Relaxed point defects in ScHf3C4 (P21/m)

Each is one defect in a periodic cell, named by the atoms that it adds and removes. Nearby atoms may have rearranged, and its site needn't be the most stable one. Unless it was free, the lattice is the bulk crystal's, which may come from another functional.

O in place of one C atom (C127Hf96OSc32), relaxed in r2SCAN:
256
Lattice="5.6986 -6.5856 0.0053 5.6986 6.5856 0.0053 0.0253 0 43.8783" pbc="T T T"
C 7.114 -4.123 0.031
C 1.415 -0.816 0.026
C 7.041 -0.795 0.034
C 7.041 2.442 0.034
Sc 6.235 -5.762 1.243
Sc 6.201 -2.475 1.24
Sc 6.201 4.121 1.24
Sc 3.254 -0.871 1.276
Sc 8.953 -0.808 1.277
Sc 6.182 0.823 1.252
Sc 3.254 2.517 1.276
Sc 8.953 2.455 1.277
C 2.348 0.823 2.632
C 2.257 -2.475 2.684
C 7.956 -2.464 2.689
C 7.912 0.823 2.696
C 3.59 0.823 3.098
C 3.493 -2.477 3.158
C 9.192 -2.463 3.163
C 9.143 0.823 3.176
Sc 5.2 -5.762 4.649
Sc 2.451 -0.817 4.608
Sc 8.142 -0.829 4.632
Sc 2.451 2.464 4.608
Sc 8.142 2.475 4.632
Sc 5.22 -2.471 4.651
Sc 5.24 0.823 4.654
Sc 5.22 4.118 4.651
C 1.45 0.823 5.847
C 4.314 -4.115 5.86
C 7.149 -2.474 5.869
C 4.318 -0.821 5.855
C 10.013 -0.824 5.866
C 7.149 0.823 5.878
C 4.318 2.467 5.855
C 7.149 4.12 5.869
Hf 6.211 -4.116 7.207
Hf 3.352 -2.467 7.228
Hf 9.05 -2.472 7.233
Hf 6.212 -0.825 7.212
Hf 3.354 0.823 7.225
Hf 9.05 0.823 7.237
Hf 6.212 2.471 7.212
Hf 6.211 5.763 7.207
C 2.41 -0.822 8.542
C 2.41 2.468 8.542
C 5.253 -5.762 8.554
C 5.252 -2.47 8.554
C 8.108 -0.824 8.55
C 5.251 0.823 8.555
C 8.108 2.471 8.55
C 5.252 4.117 8.554
Hf 4.306 -4.115 9.892
Hf 7.15 -2.47 9.897
Hf 4.306 -0.823 9.891
Hf 10.005 -0.824 9.897
Hf 1.452 0.823 9.89
Hf 7.15 0.823 9.898
Hf 4.306 2.469 9.891
Hf 7.15 4.117 9.897
C 6.203 -4.116 11.231
C 3.351 -2.469 11.232
C 9.049 -2.47 11.237
C 6.203 -0.823 11.231
C 3.351 0.823 11.232
C 9.05 0.823 11.237
C 6.203 2.47 11.231
C 6.203 5.762 11.231
Hf 5.25 -5.762 12.569
Hf 5.25 -2.47 12.57
Hf 2.402 -0.823 12.564
Hf 8.1 -0.823 12.57
Hf 5.25 0.823 12.57
Hf 2.402 2.469 12.564
Hf 8.1 2.47 12.57
Hf 5.25 4.116 12.57
C 4.3 -4.116 13.908
C 7.148 -2.47 13.913
C 4.3 -0.823 13.908
C 9.998 -0.823 13.914
C 1.449 0.823 13.907
C 7.148 0.823 13.912
C 4.3 2.47 13.908
C 7.148 4.116 13.913
Hf 6.198 -4.116 15.245
Hf 3.348 -2.47 15.243
Hf 9.046 -2.47 15.249
Hf 6.197 -0.823 15.245
Hf 3.348 0.823 15.243
Hf 9.046 0.823 15.249
Hf 6.197 2.47 15.245
Hf 6.198 5.762 15.245
C 5.245 -5.762 16.588
C 5.245 -2.47 16.588
C 2.397 -0.823 16.585
C 8.095 -0.823 16.59
C 5.245 0.823 16.588
C 2.397 2.47 16.585
C 8.095 2.47 16.59
C 5.245 4.116 16.588
Hf 4.295 -4.116 17.922
Hf 7.143 -2.47 17.925
Hf 4.295 -0.823 17.922
Hf 9.993 -0.823 17.927
Hf 1.445 0.823 17.92
Hf 7.144 0.823 17.925
Hf 4.295 2.47 17.922
Hf 7.143 4.116 17.925
C 6.192 -4.116 19.266
C 3.342 -2.47 19.264
C 9.041 -2.47 19.269
C 6.192 -0.823 19.266
C 3.342 0.823 19.264
C 9.041 0.823 19.269
C 6.192 2.47 19.266
C 6.192 5.762 19.266
Hf 5.24 -5.762 20.603
Hf 5.24 -2.47 20.603
Hf 2.391 -0.823 20.6
Hf 8.09 -0.823 20.606
Hf 5.24 0.823 20.603
Hf 2.391 2.47 20.6
Hf 8.09 2.47 20.606
Hf 5.24 4.116 20.603
C 4.289 -4.116 21.942
C 7.138 -2.47 21.945
C 4.289 -0.823 21.942
C 9.988 -0.823 21.947
C 1.439 0.823 21.94
C 7.138 0.823 21.945
C 4.289 2.47 21.942
C 7.138 4.116 21.945
Hf 6.186 -4.116 23.284
Hf 3.337 -2.47 23.282
Hf 9.036 -2.47 23.287
Hf 6.187 -0.823 23.284
Hf 3.337 0.823 23.282
Hf 9.035 0.823 23.287
Hf 6.187 2.47 23.284
Hf 6.186 5.762 23.284
C 5.235 -5.762 24.621
C 5.235 -2.47 24.621
C 2.386 -0.823 24.618
C 8.084 -0.823 24.623
C 5.235 0.823 24.621
C 2.386 2.47 24.618
C 8.084 2.47 24.623
C 5.235 4.116 24.621
Hf 4.283 -4.116 25.963
Hf 7.132 -2.47 25.966
Hf 4.283 -0.823 25.963
Hf 9.982 -0.823 25.968
Hf 1.434 0.823 25.96
Hf 7.132 0.823 25.966
Hf 4.283 2.47 25.963
Hf 7.132 4.116 25.966
C 6.181 -4.116 27.299
C 3.331 -2.47 27.298
C 9.03 -2.47 27.303
C 6.181 -0.823 27.299
C 3.331 0.823 27.298
C 9.03 0.823 27.303
C 6.181 2.47 27.299
C 6.181 5.762 27.299
Hf 5.229 -5.762 28.642
Hf 5.229 -2.47 28.642
Hf 2.381 -0.823 28.639
Hf 8.079 -0.823 28.644
Hf 5.229 0.823 28.642
Hf 2.381 2.47 28.639
Hf 8.079 2.47 28.644
Hf 5.229 4.116 28.642
C 4.279 -4.116 29.975
C 7.127 -2.47 29.979
C 4.279 -0.823 29.975
C 9.977 -0.823 29.98
C 1.428 0.823 29.974
C 7.127 0.823 29.979
C 4.279 2.47 29.975
C 7.127 4.116 29.979
Hf 6.177 -4.116 31.318
Hf 3.326 -2.47 31.318
Hf 9.025 -2.47 31.323
Hf 6.177 -0.823 31.318
Hf 3.326 0.823 31.318
Hf 9.025 0.823 31.323
Hf 6.177 2.47 31.318
Hf 6.177 5.762 31.318
C 5.223 -5.762 32.657
C 5.223 -2.47 32.657
C 2.377 -0.823 32.65
C 8.076 -0.823 32.656
C 5.224 0.823 32.657
C 2.377 2.47 32.65
C 8.076 2.47 32.656
C 5.223 4.116 32.657
Hf 4.276 -4.116 33.991
Hf 7.12 -2.47 33.996
Hf 4.276 -0.823 33.991
Hf 9.974 -0.823 33.996
Hf 1.422 0.823 33.99
Hf 7.12 0.823 33.996
Hf 4.276 2.47 33.991
Hf 7.12 4.116 33.996
C 6.175 -4.116 35.333
C 3.318 -2.47 35.339
C 9.017 -2.469 35.344
C 6.175 -0.823 35.333
C 3.318 0.823 35.338
C 9.017 0.823 35.345
C 6.175 2.47 35.333
C 6.175 5.763 35.333
Hf 5.215 -5.762 36.679
Hf 5.215 -2.47 36.679
Hf 2.376 -0.822 36.653
Hf 8.073 -0.824 36.661
Hf 5.215 0.823 36.678
Hf 2.376 2.469 36.653
Hf 8.073 2.471 36.661
Hf 5.215 4.116 36.679
C 4.278 -4.114 38.023
C 7.111 -2.47 38.031
C 4.277 -0.821 38.018
C 9.976 -0.826 38.029
C 1.413 0.823 38.022
C 7.11 0.823 38.031
C 4.277 2.468 38.018
C 7.111 4.116 38.031
Sc 6.211 -4.118 39.236
Sc 6.2 -0.824 39.238
Sc 6.2 2.47 39.238
Sc 6.211 5.764 39.236
Sc 3.281 -2.457 39.267
Sc 8.979 -2.483 39.272
Sc 3.283 0.823 39.266
Sc 8.979 0.823 39.265
C 2.223 -0.815 40.727
C 7.926 -0.827 40.725
C 2.223 2.462 40.727
C 7.926 2.473 40.725
C 3.451 -0.803 41.227
C 9.146 -0.82 41.215
C 3.451 2.449 41.227
C 9.146 2.467 41.215
Sc 2.419 -2.462 42.617
Sc 8.118 -2.477 42.622
Sc 2.431 0.823 42.615
Sc 8.118 0.823 42.638
Sc 5.199 -4.12 42.671
Sc 5.183 -0.831 42.672
Sc 5.183 2.477 42.672
Sc 5.199 5.766 42.671
O 4.289 0.823 43.839
C 4.307 -2.434 43.859
C 10.006 0.823 43.881
C 4.307 4.081 43.859
